Relaxed structures from a DFT study of interstitial C in Si3N4 (P63/m)

They can include metastable forms and reference structures, such as a clean host or a free molecule. Learned potentials proposed many of the starting structures, and made any amorphous part.

A periodic cell (CN96Si72, net moment 2 μB), relaxed in HSE06:
169
Lattice="0 -13.1593 0 11.3963 -6.5797 0 -3.7988 6.5797 11.6104" pbc="T T T"
N 8.619 -15.33 0.729
Si 5.398 -14.674 0.724
Si 10.023 -14.315 0.725
N 5.221 -12.955 0.73
N 1.368 -11.202 0.722
N 8.969 -11.196 0.727
Si -0.213 -10.495 0.724
Si 7.385 -10.487 0.731
N -0.001 -8.778 0.725
N 4.816 -8.755 0.728
N 7.594 -8.773 0.731
Si 1.594 -8.114 0.723
Si 9.185 -8.102 0.724
Si 6.214 -7.729 0.732
N 1.43 -6.379 0.694
N 8.997 -6.381 0.72
N 5.167 -4.604 0.724
Si 3.593 -3.88 0.708
N 1.016 -2.166 0.724
N 3.806 -2.172 0.706
Si 2.42 -1.146 0.723
Si 1.388 -5.38 2.105
N 2.759 -4.322 2.147
N 10.372 -17.587 2.169
Si 7.804 -15.836 2.175
N 6.225 -15.13 2.175
N 2.386 -13.365 2.177
N 10.014 -13.366 2.184
Si 5.189 -12.02 2.184
Si 2.21 -11.643 2.173
Si 9.8 -11.642 2.178
N 3.808 -10.993 2.178
N 6.583 -10.99 2.181
Si 4.02 -9.283 2.175
N 2.403 -8.66 2.155
N 10.019 -8.549 2.177
N 6.178 -6.78 2.183
Si 8.964 -5.436 2.171
Si 5.997 -5.052 2.181
N -0.01 -4.382 2.171
N 7.593 -4.389 2.173
Si 0.21 -2.662 2.176
N 8.602 -15.332 3.629
Si 5.39 -14.688 3.631
Si 10.003 -14.325 3.628
N 5.224 -12.966 3.632
N 1.371 -11.194 3.628
N 8.967 -11.194 3.629
Si -0.231 -10.528 3.626
Si 7.381 -10.483 3.632
N -0.038 -8.813 3.627
N 4.834 -8.804 3.629
N 7.591 -8.77 3.63
Si 1.575 -8.257 3.629
Si 9.181 -8.101 3.627
Si 6.201 -7.735 3.63
N 3.105 -6.474 3.628
C 1.713 -6.399 3.629
N 8.996 -6.379 3.625
N 5.188 -4.554 3.629
Si 3.58 -3.897 3.629
N 1.011 -2.166 3.629
N 3.797 -2.183 3.629
Si 2.418 -1.151 3.629
Si 5.189 -12.02 5.081
Si 2.21 -11.643 5.083
N 3.808 -10.993 5.082
N 6.583 -10.991 5.083
Si 4.02 -9.284 5.084
N 2.403 -8.66 5.102
N -1.382 -6.786 5.072
N 6.178 -6.78 5.077
Si 8.964 -5.436 5.079
Si -1.596 -5.062 5.08
Si 5.997 -5.053 5.077
N -0.01 -4.382 5.088
N 7.594 -4.389 5.083
N 2.759 -4.322 5.111
Si 0.21 -2.662 5.081
Si 7.804 -2.676 5.083
N -1.378 -1.97 5.078
N 6.225 -1.97 5.087
N 2.386 -0.206 5.081
N -1.024 2.153 5.083
Si 1.388 -5.38 5.153
N 8.618 -15.33 6.529
N 5.22 -12.954 6.537
N 1.369 -11.202 6.533
N 8.968 -11.196 6.532
Si -0.211 -10.493 6.527
Si 7.384 -10.488 6.533
N 0 -8.777 6.528
N 4.816 -8.756 6.531
N 7.593 -8.773 6.53
Si 1.595 -8.113 6.534
Si 9.184 -8.104 6.53
Si -1.373 -7.735 6.531
Si 6.214 -7.73 6.528
N 8.997 -6.382 6.528
N 5.167 -4.604 6.535
N 1.015 -2.166 6.534
Si 5.397 -1.514 6.538
Si 2.419 -1.147 6.535
N 1.43 -6.379 6.564
Si 3.593 -3.88 6.55
N 3.806 -2.173 6.553
Si 5.179 -12.006 7.984
N 3.8 -10.967 7.983
N 6.579 -10.984 7.985
Si 4.012 -9.253 7.984
N 2.429 -8.552 7.989
N -1.403 -6.783 7.979
N 6.187 -6.782 7.981
Si 1.39 -5.427 8.008
Si -1.587 -5.06 7.983
Si 6.006 -5.058 7.983
N 0.006 -4.389 7.986
N 2.782 -4.395 7.996
N 7.598 -4.386 7.981
Si 0.214 -2.672 7.984
Si 7.814 -2.672 7.983
N -1.374 -1.977 7.978
N 6.231 -1.969 7.988
N 2.391 -0.202 7.988
Si -2.421 1.152 7.973
Si 2.208 1.52 7.984
N -1.021 2.173 7.976
Si 7.386 -10.486 9.434
N 0.004 -8.77 9.425
N 4.822 -8.753 9.435
N 7.598 -8.772 9.433
Si 1.596 -8.1 9.438
Si -1.375 -7.731 9.432
Si 6.221 -7.731 9.433
N -2.425 -4.61 9.432
N 5.174 -4.609 9.438
Si 3.591 -3.902 9.445
N 1.02 -2.172 9.435
N 3.801 -2.189 9.443
Si -2.207 -1.523 9.429
Si 5.392 -1.519 9.436
Si 2.421 -1.151 9.438
N -2.387 0.201 9.418
N 5.208 0.204 9.433
N 1.373 1.971 9.433
Si -0.209 2.676 9.424
N -2.776 4.408 9.433
N 1.414 -6.376 9.451
Si 5.176 -12.008 10.883
N 3.799 -10.966 10.885
N 6.577 -10.988 10.883
Si 4.015 -9.253 10.886
N 2.433 -8.55 10.886
N -1.407 -6.781 10.88
N 6.194 -6.784 10.886
Si 1.382 -5.425 10.896
Si -1.59 -5.06 10.883
Si 6.012 -5.06 10.886
N 0.001 -4.387 10.888
N 2.781 -4.402 10.892
N 7.604 -4.389 10.883
Si 0.213 -2.673 10.885
Si 7.812 -2.672 10.883
N -1.373 -1.974 10.878
N 6.226 -1.973 10.886
N 2.387 -0.202 10.89
Si -2.409 1.152 10.86
Si 2.206 1.522 10.887
N -1.017 2.184 10.872

A periodic cell (CN96Si72, charge -1, net moment 1 μB), relaxed in HSE06:
169
Lattice="0 -13.1593 0 11.3963 -6.5797 0 -3.7988 6.5797 11.6104" pbc="T T T"
N 8.62 -15.324 0.727
Si 5.4 -14.678 0.724
Si 10.028 -14.313 0.726
N 5.223 -12.958 0.731
N 1.37 -11.214 0.729
N 8.951 -11.203 0.724
Si -0.205 -10.494 0.727
Si 7.372 -10.489 0.739
N 0.003 -8.78 0.723
N 4.819 -8.761 0.727
N 7.589 -8.775 0.733
Si 1.595 -8.104 0.727
Si 9.179 -8.102 0.726
Si 6.211 -7.729 0.732
N 1.393 -6.381 0.679
N 9.005 -6.378 0.721
N 5.165 -4.6 0.724
Si 3.582 -3.868 0.693
N 3.811 -2.165 0.673
N 1 -2.145 0.719
Si 2.421 -1.15 0.725
Si 1.356 -5.367 2.092
N 2.682 -4.271 2.062
N 10.384 -17.573 2.175
Si 7.805 -15.829 2.176
N 6.222 -15.141 2.172
N 2.406 -13.391 2.187
N 10.012 -13.363 2.183
Si 5.179 -12.043 2.197
Si 2.214 -11.67 2.181
Si 9.782 -11.639 2.18
N 3.805 -10.999 2.179
N 6.57 -10.999 2.187
Si 4.017 -9.283 2.177
N 2.419 -8.628 2.155
N 10.006 -8.545 2.177
N 6.187 -6.777 2.177
Si 8.98 -5.429 2.172
Si 6.015 -5.045 2.181
N -0.047 -4.369 2.151
N 7.613 -4.385 2.16
Si 0.202 -2.659 2.176
N 8.615 -15.33 3.629
Si 5.327 -14.777 3.631
Si 10.021 -14.324 3.628
N 5.197 -13.013 3.634
N 1.374 -11.212 3.627
N 8.945 -11.198 3.631
Si -0.202 -10.496 3.624
Si 7.364 -10.479 3.635
N 0.004 -8.779 3.626
N 4.838 -8.813 3.629
N 7.58 -8.766 3.632
Si 1.621 -8.147 3.628
Si 9.172 -8.098 3.628
Si 6.188 -7.725 3.63
N 9.004 -6.373 3.624
C 1.749 -6.312 3.629
N 3.202 -6.119 3.628
N 5.257 -4.529 3.629
Si 3.519 -4.246 3.628
N 3.771 -2.323 3.629
N 0.982 -2.158 3.629
Si 2.456 -1.233 3.629
Si 5.179 -12.043 5.072
Si 2.215 -11.67 5.073
N 3.805 -10.999 5.081
N 6.57 -10.999 5.083
Si 4.017 -9.284 5.081
N 2.42 -8.627 5.1
N -1.385 -6.783 5.073
N 6.187 -6.778 5.083
Si 8.981 -5.428 5.074
Si -1.615 -5.06 5.082
Si 6.015 -5.045 5.077
N -0.047 -4.369 5.109
N 7.614 -4.385 5.094
Si 0.201 -2.659 5.082
Si 7.805 -2.67 5.082
N -1.391 -1.966 5.079
N 6.222 -1.981 5.09
N 2.406 -0.232 5.07
N -1.012 2.166 5.072
Si 1.356 -5.367 5.166
N 2.681 -4.271 5.194
N 8.619 -15.322 6.531
N 5.225 -12.957 6.54
N 1.373 -11.213 6.525
N 8.949 -11.203 6.538
Si -0.203 -10.493 6.518
Si 7.37 -10.49 6.533
N 0.004 -8.779 6.526
N 4.821 -8.763 6.531
N 7.588 -8.776 6.534
Si 1.597 -8.103 6.529
Si 9.178 -8.103 6.529
Si -1.367 -7.733 6.531
Si 6.211 -7.729 6.527
N 9.004 -6.379 6.524
N 5.164 -4.601 6.533
N 0.998 -2.145 6.539
Si 5.399 -1.519 6.539
Si 2.42 -1.151 6.533
N 1.393 -6.38 6.578
Si 3.582 -3.868 6.563
N 3.81 -2.165 6.584
Si 5.176 -12.008 7.983
N 3.799 -10.967 7.982
N 6.572 -10.982 7.99
Si 4.012 -9.254 7.982
N 2.431 -8.548 7.987
N -1.406 -6.781 7.981
N 6.184 -6.78 7.982
Si 1.385 -5.423 8.013
Si -1.592 -5.058 7.983
Si 6.001 -5.054 7.98
N 0 -4.383 7.994
N 2.781 -4.396 8.016
N 7.597 -4.384 7.981
Si 0.208 -2.666 7.984
Si 7.814 -2.669 7.983
N -1.383 -1.977 7.98
N 6.233 -1.968 7.992
N 2.391 -0.201 7.989
Si -2.421 1.155 7.966
Si 2.209 1.517 7.98
N -1.018 2.173 7.964
Si 7.383 -10.484 9.436
N 0.005 -8.769 9.413
N 4.822 -8.754 9.433
N 7.595 -8.77 9.436
Si 1.595 -8.098 9.435
Si -1.374 -7.73 9.432
Si 6.218 -7.728 9.432
N -2.429 -4.609 9.435
N 5.172 -4.607 9.44
N 1.014 -2.166 9.436
Si -2.21 -1.52 9.43
Si 5.388 -1.52 9.437
Si 2.419 -1.149 9.438
N -2.391 0.204 9.411
N 5.206 0.204 9.435
N 1.375 1.974 9.428
Si -0.209 2.677 9.411
N -2.777 4.411 9.433
N 1.409 -6.375 9.457
Si 3.587 -3.903 9.455
N 3.798 -2.189 9.454
N -1.017 2.183 10.849
Si 5.175 -12.006 10.885
N 3.798 -10.965 10.882
N 6.578 -10.986 10.887
Si 4.016 -9.251 10.886
N 2.436 -8.548 10.881
N -1.407 -6.781 10.879
N 6.191 -6.782 10.885
Si 1.378 -5.426 10.902
Si -1.591 -5.062 10.886
Si 6.008 -5.057 10.889
N -0.002 -4.386 10.89
N 2.773 -4.401 10.898
N 7.6 -4.382 10.878
Si 0.21 -2.672 10.887
Si 7.808 -2.666 10.884
N -1.374 -1.971 10.878
N 6.218 -1.974 10.886
N 2.386 -0.2 10.89
Si -2.413 1.157 10.855
Si 2.202 1.525 10.888

A periodic cell (CN96Si72, charge -2), relaxed in HSE06:
169
Lattice="0 -13.1593 0 11.3963 -6.5797 0 -3.7988 6.5797 11.6104" pbc="T T T"
N 8.612 -15.395 0.7
Si 5.401 -14.68 0.733
Si 9.977 -14.331 0.715
N 5.221 -12.955 0.736
N 1.375 -11.19 0.726
N 8.979 -11.175 0.719
Si -0.214 -10.487 0.723
Si 7.401 -10.492 0.738
N -0.01 -8.772 0.712
N 4.816 -8.753 0.729
N 7.594 -8.772 0.732
Si 1.579 -8.089 0.726
Si 9.183 -8.098 0.729
Si 6.216 -7.735 0.732
N 1.419 -6.366 0.672
N 8.984 -6.38 0.71
N 5.168 -4.613 0.721
Si 3.592 -3.899 0.718
N 1.02 -2.157 0.735
N 3.806 -2.186 0.72
Si 2.425 -1.147 0.729
N 9.837 -13.398 2.107
Si 1.362 -5.379 2.107
N -0.014 -4.347 2.113
N 10.38 -17.611 2.157
Si 7.836 -15.843 2.192
N 6.238 -15.132 2.179
N 2.412 -13.359 2.177
Si 5.195 -12.005 2.189
Si 9.816 -11.681 2.189
Si 2.213 -11.638 2.178
N 3.809 -10.97 2.182
N 6.596 -10.989 2.189
Si 4.006 -9.255 2.178
N 2.427 -8.561 2.168
N 10.025 -8.51 2.18
N 6.176 -6.789 2.181
Si 8.96 -5.434 2.166
Si 6 -5.063 2.179
N 2.793 -4.395 2.166
N 7.584 -4.4 2.157
Si 0.201 -2.652 2.188
N 8.659 -15.4 3.618
Si 5.408 -14.682 3.634
N 5.217 -12.957 3.634
N 1.369 -11.208 3.625
N 9.023 -11.153 3.62
Si -0.235 -10.508 3.617
Si 7.44 -10.506 3.641
N -0.027 -8.831 3.612
N 4.805 -8.75 3.632
N 7.596 -8.775 3.631
Si 1.552 -8.152 3.628
Si 9.18 -8.088 3.631
Si 6.215 -7.743 3.632
N 8.972 -6.371 3.618
C 1.19 -6.349 3.612
N 5.162 -4.617 3.629
Si 3.577 -3.906 3.641
N 3.81 -2.188 3.63
N 1.017 -2.132 3.634
Si 2.434 -1.142 3.634
Si 10.061 -14.199 3.723
N -0.192 -6.351 4.142
Si -1.415 -5.224 4.98
Si 5.201 -12.001 5.081
Si 2.208 -11.628 5.081
N 3.808 -10.969 5.079
N 6.602 -10.992 5.08
Si 3.994 -9.252 5.083
N 2.404 -8.578 5.094
N 6.177 -6.793 5.081
Si 1.333 -5.371 5.127
Si 8.958 -5.434 5.076
Si 6 -5.066 5.083
N 2.799 -4.384 5.103
N 7.581 -4.401 5.075
Si 7.837 -2.677 5.071
Si 0.212 -2.588 5.114
N 6.239 -1.973 5.087
N -1.365 -1.888 5.079
N 2.414 -0.191 5.088
N -1.019 2.134 5.078
N 9.32 -13.445 5.226
N 0.036 -4.243 5.234
N 5.217 -12.953 6.532
N 1.361 -11.169 6.531
N 9.049 -11.14 6.51
Si -0.238 -10.453 6.516
Si 7.461 -10.522 6.517
N 7.595 -8.784 6.529
N -0.06 -8.727 6.514
N 4.803 -8.75 6.527
Si 1.546 -8.073 6.524
Si 9.179 -8.104 6.532
Si 6.217 -7.752 6.526
N 8.977 -6.379 6.532
N 5.17 -4.616 6.541
Si 3.594 -3.893 6.541
Si 5.412 -1.517 6.535
Si 2.446 -1.125 6.548
N 8.615 -15.511 6.593
Si -1.535 -7.741 6.551
N 1.437 -6.351 6.577
N 3.816 -2.176 6.55
N 1.024 -2.088 6.565
Si 5.19 -11.996 7.974
N 3.802 -10.959 7.973
N 6.601 -10.996 7.971
Si 3.991 -9.243 7.971
N 2.399 -8.555 7.977
N -1.456 -6.783 8.007
N 6.166 -6.807 7.977
Si 1.39 -5.413 8.008
Si 5.987 -5.089 7.992
Si -1.588 -5.046 7.956
N 0.015 -4.378 8.04
N 2.784 -4.378 7.999
N 7.572 -4.436 8.027
Si 0.217 -2.665 7.987
Si 7.789 -2.734 8.019
N -1.369 -1.96 7.984
N 6.227 -1.978 7.997
N 2.417 -0.18 8.001
Si -2.424 1.143 7.974
Si 2.206 1.539 7.979
N -1.021 2.166 7.978
Si 7.396 -10.495 9.424
N -0.01 -8.766 9.432
N 4.803 -8.763 9.424
N 7.593 -8.777 9.428
Si 1.582 -8.097 9.433
Si -1.397 -7.731 9.438
Si 6.208 -7.747 9.427
N -2.415 -4.598 9.436
N 5.16 -4.619 9.439
Si 3.588 -3.897 9.448
N 1.019 -2.158 9.443
Si -2.209 -1.528 9.432
Si 5.393 -1.515 9.439
Si 2.421 -1.144 9.44
N -2.382 0.196 9.419
N 5.212 0.207 9.425
N 1.367 1.974 9.433
Si -0.219 2.68 9.423
N 1.422 -6.373 9.455
N 3.801 -2.183 9.451
N -2.785 4.385 9.453
Si 5.177 -12.008 10.876
N 3.79 -10.982 10.86
N 6.583 -10.996 10.876
Si 3.999 -9.272 10.874
N 2.42 -8.557 10.882
N -1.408 -6.781 10.89
N 6.171 -6.796 10.866
Si 1.384 -5.423 10.9
Si -1.589 -5.055 10.882
Si 6.001 -5.071 10.892
N 0.005 -4.385 10.904
N 2.778 -4.395 10.897
N 7.594 -4.392 10.874
Si 0.209 -2.67 10.889
Si 7.807 -2.679 10.903
N -1.376 -1.974 10.885
N 6.226 -1.965 10.891
N 2.382 -0.205 10.894
Si -2.419 1.155 10.853
Si 2.201 1.516 10.882
N -1.02 2.184 10.875

A periodic cell (CN96Si72, net moment 2 μB), relaxed in DD-r2SCAN (24.8% exact exchange):
169
Lattice="0 -13.1054 0 11.3496 -6.5527 0 -3.7832 6.5527 11.5686" pbc="T T T"
N 8.58 -15.268 0.726
Si 5.373 -14.61 0.721
Si 9.978 -14.258 0.722
N 5.198 -12.898 0.727
N 1.363 -11.156 0.719
N 8.933 -11.15 0.724
Si -0.211 -10.451 0.721
Si 7.357 -10.443 0.728
N -0.002 -8.741 0.722
N 4.792 -8.72 0.726
N 7.561 -8.736 0.729
Si 1.585 -8.077 0.72
Si 9.144 -8.066 0.721
Si 6.185 -7.699 0.729
N 8.958 -6.352 0.717
N 1.424 -6.35 0.693
N 5.146 -4.585 0.721
Si 3.579 -3.863 0.706
N 1.008 -2.158 0.721
N 3.789 -2.163 0.703
Si 2.406 -1.143 0.72
N 2.389 -8.622 2.148
Si 1.384 -5.355 2.099
N 2.751 -4.303 2.141
N 10.329 -17.513 2.161
Si 7.768 -15.77 2.167
N 6.196 -15.065 2.167
N 2.374 -13.312 2.168
N 9.971 -13.313 2.176
Si 5.168 -11.967 2.176
Si 2.2 -11.597 2.165
Si 9.76 -11.596 2.17
N 3.79 -10.947 2.169
N 6.557 -10.943 2.172
Si 3.999 -9.244 2.167
N 9.974 -8.512 2.169
N 6.15 -6.753 2.175
Si 8.926 -5.411 2.163
Si 5.97 -5.033 2.174
N -0.01 -4.364 2.164
N 7.56 -4.37 2.165
Si 0.205 -2.65 2.168
N 8.563 -15.269 3.616
Si 5.368 -14.622 3.617
Si 9.959 -14.267 3.615
N 5.202 -12.907 3.619
N 1.365 -11.15 3.615
N 8.931 -11.148 3.616
Si -0.23 -10.486 3.613
Si 7.352 -10.44 3.618
N -0.041 -8.777 3.614
N 4.81 -8.77 3.616
N 7.558 -8.733 3.617
Si 1.563 -8.221 3.615
Si 9.14 -8.064 3.614
Si 6.171 -7.705 3.616
N 3.098 -6.455 3.615
C 1.701 -6.372 3.616
N 8.957 -6.349 3.612
N 5.166 -4.534 3.616
Si 3.567 -3.873 3.616
N 1.004 -2.158 3.615
N 3.781 -2.168 3.616
Si 2.404 -1.145 3.616
Si 5.168 -11.967 5.063
Si 2.2 -11.597 5.065
N 3.79 -10.947 5.064
N 6.556 -10.943 5.064
Si 3.999 -9.245 5.065
N 2.389 -8.622 5.082
N -1.378 -6.76 5.054
N 6.15 -6.753 5.058
Si 1.384 -5.355 5.132
Si 8.927 -5.411 5.06
Si -1.589 -5.043 5.062
Si 5.971 -5.033 5.058
N -0.01 -4.364 5.068
N 7.561 -4.37 5.065
N 2.751 -4.303 5.09
Si 0.205 -2.65 5.062
Si 7.768 -2.664 5.065
N -1.376 -1.96 5.059
N 6.196 -1.959 5.068
N 2.374 -0.207 5.063
N -1.02 2.146 5.064
N 8.58 -15.267 6.505
N 5.197 -12.898 6.513
N 1.363 -11.155 6.51
N 8.932 -11.15 6.508
Si -0.21 -10.45 6.503
Si 7.355 -10.444 6.509
N -0.002 -8.74 6.504
N 4.793 -8.721 6.507
N 7.56 -8.736 6.506
Si 1.586 -8.076 6.51
Si 9.144 -8.067 6.506
Si -1.371 -7.704 6.507
Si 6.185 -7.699 6.504
N 8.958 -6.352 6.505
N 1.424 -6.349 6.539
N 5.147 -4.586 6.511
Si 3.58 -3.863 6.526
N 1.008 -2.158 6.51
N 3.789 -2.163 6.528
Si 5.373 -1.504 6.514
Si 2.406 -1.143 6.512
N -1.372 -1.966 7.949
Si -2.411 1.15 7.944
N -1.016 2.167 7.948
Si 5.158 -11.953 7.955
N 3.783 -10.921 7.954
N 6.552 -10.937 7.955
Si 3.991 -9.214 7.955
N 2.415 -8.516 7.96
N -1.399 -6.757 7.95
N 6.16 -6.756 7.952
Si 1.384 -5.401 7.979
Si -1.581 -5.041 7.954
Si 5.981 -5.039 7.954
N 0.005 -4.37 7.956
N 2.772 -4.374 7.967
N 7.566 -4.367 7.952
Si 0.209 -2.66 7.955
Si 7.777 -2.66 7.954
N 6.202 -1.959 7.958
N 2.38 -0.203 7.959
Si 2.199 1.512 7.955
Si 7.357 -10.443 9.4
N 0.002 -8.733 9.391
N 4.798 -8.718 9.4
N 7.566 -8.735 9.399
Si 1.586 -8.063 9.403
Si -1.372 -7.701 9.397
Si 6.192 -7.701 9.398
N 1.407 -6.347 9.416
N -2.415 -4.591 9.397
N 5.154 -4.59 9.403
Si 3.577 -3.886 9.41
N 1.012 -2.163 9.401
N 3.784 -2.179 9.409
Si -2.2 -1.513 9.395
Si 5.368 -1.51 9.401
Si 2.408 -1.147 9.404
N -2.378 0.204 9.384
N 5.185 0.206 9.399
N 1.368 1.963 9.399
Si -0.207 2.666 9.39
N -2.768 4.389 9.399
Si 5.154 -11.956 10.844
N 3.782 -10.92 10.845
N 6.551 -10.941 10.844
Si 3.994 -9.214 10.846
N 2.419 -8.513 10.846
N -1.402 -6.755 10.841
N 6.168 -6.758 10.847
Si -1.584 -5.041 10.843
Si 5.986 -5.041 10.847
N 0 -4.368 10.848
N 7.572 -4.37 10.844
Si 0.207 -2.661 10.846
Si 7.776 -2.66 10.844
N -1.371 -1.965 10.838
N 6.197 -1.963 10.847
Si -2.399 1.151 10.822
Si 2.197 1.514 10.847
N -1.013 2.178 10.834
Si 1.376 -5.399 10.856
N 2.77 -4.382 10.852
N 2.376 -0.203 10.85

A periodic cell (CN96Si72, charge -1, net moment 1 μB), relaxed in DD-r2SCAN (24.8% exact exchange):
169
Lattice="0 -13.1054 0 11.3496 -6.5527 0 -3.7832 6.5527 11.5686" pbc="T T T"
N 8.582 -15.26 0.724
Si 5.376 -14.613 0.721
Si 9.984 -14.254 0.722
N 5.201 -12.9 0.728
N 1.367 -11.166 0.726
N 8.917 -11.155 0.721
Si -0.202 -10.449 0.724
Si 7.344 -10.444 0.735
N 0.002 -8.741 0.72
N 4.796 -8.724 0.724
N 7.557 -8.736 0.729
Si 1.587 -8.065 0.724
Si 9.14 -8.063 0.723
Si 6.183 -7.697 0.729
N 1.387 -6.349 0.676
N 8.967 -6.347 0.718
N 5.146 -4.58 0.721
Si 3.57 -3.851 0.692
N 3.795 -2.154 0.671
N 0.994 -2.136 0.716
Si 2.409 -1.145 0.722
N 2.406 -8.588 2.147
Si 1.351 -5.341 2.085
N -0.047 -4.348 2.143
N 2.675 -4.253 2.056
N 10.343 -17.497 2.167
Si 7.771 -15.761 2.168
N 6.194 -15.075 2.164
N 2.395 -13.336 2.179
N 9.97 -13.308 2.175
Si 5.159 -11.988 2.188
Si 2.205 -11.622 2.173
Si 9.743 -11.592 2.171
N 3.789 -10.951 2.171
N 6.545 -10.95 2.179
Si 3.997 -9.242 2.169
N 9.962 -8.506 2.168
N 6.161 -6.749 2.168
Si 8.945 -5.402 2.164
Si 5.991 -5.024 2.172
N 7.582 -4.364 2.152
Si 0.197 -2.645 2.167
N 8.578 -15.266 3.615
Si 5.305 -14.71 3.617
Si 9.978 -14.264 3.615
N 5.176 -12.953 3.621
N 1.37 -11.164 3.613
N 8.911 -11.151 3.617
Si -0.2 -10.452 3.61
Si 7.337 -10.434 3.621
N 4.816 -8.777 3.615
N 0.003 -8.742 3.612
N 7.549 -8.727 3.618
Si 1.612 -8.11 3.614
Si 9.133 -8.059 3.614
Si 6.16 -7.694 3.616
C 1.732 -6.283 3.615
N 8.966 -6.342 3.61
N 3.192 -6.098 3.614
N 5.238 -4.511 3.615
Si 3.509 -4.224 3.615
N 3.757 -2.307 3.615
N 0.977 -2.149 3.616
Si 2.442 -1.227 3.615
Si 5.16 -11.988 5.053
Si 2.206 -11.623 5.055
N 3.789 -10.951 5.062
N 6.545 -10.95 5.064
Si 3.997 -9.242 5.062
N 2.407 -8.587 5.081
N -1.38 -6.755 5.055
N 6.161 -6.75 5.064
Si 8.945 -5.401 5.056
Si 1.351 -5.34 5.146
Si -1.608 -5.039 5.063
Si 5.991 -5.024 5.058
N 7.583 -4.364 5.075
N -0.047 -4.348 5.09
Si 7.771 -2.655 5.063
Si 0.196 -2.645 5.063
N -1.388 -1.954 5.06
N 6.194 -1.969 5.071
N 2.395 -0.231 5.052
N -1.006 2.161 5.053
N 2.674 -4.253 5.173
N 8.582 -15.259 6.507
N 5.202 -12.899 6.516
N 1.369 -11.165 6.501
N 8.915 -11.155 6.514
Si -0.2 -10.448 6.494
Si 7.343 -10.445 6.509
N 0.004 -8.74 6.502
N 4.798 -8.726 6.507
N 7.556 -8.737 6.51
Si 1.589 -8.064 6.505
Si 9.139 -8.064 6.505
Si -1.364 -7.7 6.507
Si 6.183 -7.697 6.503
N 8.966 -6.348 6.5
N 5.145 -4.581 6.509
Si 3.569 -3.851 6.537
N 0.992 -2.136 6.515
Si 5.375 -1.507 6.514
Si 2.408 -1.146 6.509
N 1.387 -6.349 6.554
N 3.794 -2.154 6.559
Si -2.41 1.155 7.938
N -1.012 2.169 7.935
Si 5.157 -11.954 7.954
N 3.783 -10.92 7.953
N 6.547 -10.933 7.961
Si 3.993 -9.213 7.952
N 2.419 -8.509 7.957
N -1.4 -6.753 7.952
N 6.159 -6.752 7.952
Si 1.38 -5.396 7.984
Si -1.585 -5.037 7.954
Si 5.977 -5.033 7.95
N 0 -4.362 7.964
N 2.771 -4.374 7.986
N 7.566 -4.363 7.951
Si 0.204 -2.652 7.955
Si 7.779 -2.655 7.953
N -1.38 -1.965 7.951
N 6.205 -1.956 7.963
N 2.381 -0.201 7.96
Si 2.201 1.511 7.951
Si 7.355 -10.439 9.402
N 0.004 -8.731 9.379
N 4.8 -8.717 9.398
N 7.564 -8.732 9.401
Si 1.587 -8.059 9.401
Si -1.37 -7.698 9.397
Si 6.19 -7.696 9.398
N 1.403 -6.344 9.422
N -2.418 -4.589 9.401
N 5.153 -4.587 9.405
Si 3.575 -3.884 9.42
N 1.008 -2.156 9.402
N 3.782 -2.177 9.419
Si -2.203 -1.508 9.396
Si 5.365 -1.508 9.402
Si 2.407 -1.144 9.404
N -2.381 0.208 9.376
N 5.184 0.209 9.401
N 1.371 1.967 9.393
Si -0.206 2.668 9.377
N -2.768 4.394 9.399
Si 5.155 -11.952 10.845
N 3.782 -10.917 10.842
N 6.553 -10.937 10.847
Si 3.996 -9.21 10.846
N 2.424 -8.509 10.841
N -1.401 -6.753 10.839
N 6.165 -6.754 10.845
Si -1.584 -5.041 10.846
Si 5.984 -5.037 10.849
N -0.002 -4.366 10.85
N 7.568 -4.362 10.838
Si 0.206 -2.658 10.847
Si 7.773 -2.652 10.845
N -1.371 -1.959 10.838
N 6.19 -1.962 10.847
N 2.375 -0.199 10.85
Si -2.401 1.157 10.815
Si 2.193 1.519 10.848
N -1.011 2.178 10.81
Si 1.373 -5.399 10.862
N 2.763 -4.379 10.857
